Relaxed point defects in BeSnAsP (Cc)

Each is one defect in a periodic cell, named by the atoms that it adds and removes. Nearby atoms may have rearranged, and its site needn't be the most stable one. Unless it was free, the lattice is the bulk crystal's, which may come from another functional.

Rh in place of one Sn atom (As12Be12P12RhSn11, charge -2, atomic moments summing to 2 μB), loosely relaxed in r2SCAN:
48
Lattice="-3.8721 -7.7935 5.5333 3.8721 -7.7935 -5.5333 7.8281 -3.8967 5.5293" pbc="T T T"
Sn 5.938 -8.809 -2.753
Be 1.951 -8.654 -2.777
Rh 2.079 -4.926 -2.777
P 4.136 -12.479 -1.391
As 3.735 -8.954 -1.373
Sn 4.013 -6.706 -0.052
Sn 0.104 -2.965 -0.056
Be 3.905 -10.785 -0.016
Sn 0.024 -10.672 0.065
Sn 7.987 -10.691 0.061
P 6.114 -14.801 1.39
As 1.796 -14.412 1.382
P 2.201 -10.908 1.377
As 5.711 -10.518 1.36
P 6.108 -7.026 1.387
As 1.798 -6.62 1.352
P 2.209 -3.114 1.376
P 10.043 -10.788 1.488
Be 1.969 -4.811 2.736
Be 5.868 -16.5 2.767
Sn 5.976 -12.687 2.781
Be 1.923 -12.584 2.765
Sn 2.076 -8.795 2.759
Be 5.907 -8.715 2.767
Sn -1.856 -4.883 2.759
Sn 5.975 -4.925 2.772
P 0.141 -12.455 4.046
As 7.793 -8.995 4.035
As 3.749 -12.875 4.139
As -0.137 -8.968 4.136
As 3.761 -5.065 4.142
As 7.66 -16.76 4.167
P 4.173 -16.379 4.169
P 8.082 -12.478 4.153
P 4.187 -8.581 4.152
Be 0.026 -10.822 5.484
Be 7.831 -10.764 5.48
Sn 4.031 -10.694 5.53
Be 3.944 -6.882 5.517
Sn 0.129 -6.794 5.538
Be 7.797 -18.591 5.552
Be 3.956 -14.681 5.554
P 6.14 -10.907 6.912
As 1.821 -10.527 6.909
As 5.742 -6.58 6.897
As 5.701 -14.516 7.021
Be 5.878 -12.617 8.276
P 4.199 -12.484 9.699

Rh in place of one Sn atom (As12Be12P12RhSn11, atomic moments summing to 0.7 μB), relaxed in r2SCAN:
48
Lattice="-3.8721 -7.7935 5.5333 3.8721 -7.7935 -5.5333 7.8281 -3.8967 5.5293" pbc="T T T"
Sn 5.945 -8.812 -2.781
Be 1.952 -8.652 -2.717
Rh 2.054 -4.925 -2.672
P 4.146 -12.477 -1.405
As 3.753 -8.967 -1.39
Sn 3.996 -6.736 -0.067
Sn 0.125 -2.928 -0.058
Be 3.905 -10.792 -0.035
Be -0.019 -14.632 0.062
Sn 0.064 -10.715 0.073
Sn 7.922 -10.677 0.052
As 1.808 -6.603 1.346
P 6.119 -14.806 1.388
As 1.827 -14.41 1.378
P 2.226 -10.907 1.38
As 5.677 -10.528 1.37
P 6.078 -7.002 1.374
P 2.223 -3.12 1.35
P 9.988 -10.708 1.544
Be 5.857 -16.502 2.749
Be 2.008 -12.603 2.745
Sn 2.082 -8.789 2.743
Be 5.833 -8.702 2.718
Be 1.977 -4.797 2.736
Sn 5.969 -12.704 2.773
Be -1.943 -8.705 2.816
Sn -1.84 -4.893 2.766
Sn 5.965 -4.904 2.768
P 0.203 -12.464 3.982
As 7.72 -8.98 3.969
As 7.66 -16.764 4.148
As -0.118 -8.953 4.134
P 4.165 -16.394 4.156
As 3.787 -12.904 4.183
P 8.06 -12.513 4.173
P 4.175 -8.577 4.154
As 3.768 -5.058 4.153
Be 0.022 -10.801 5.458
Be 7.849 -10.783 5.481
Sn 4.028 -10.694 5.528
Be 3.943 -6.876 5.517
Sn 0.15 -6.781 5.529
Be 3.933 -14.736 5.56
P 6.145 -10.925 6.896
As 1.811 -10.532 6.886
As 5.759 -6.579 6.878
As 5.705 -14.591 7.08
P 4.174 -12.447 9.724
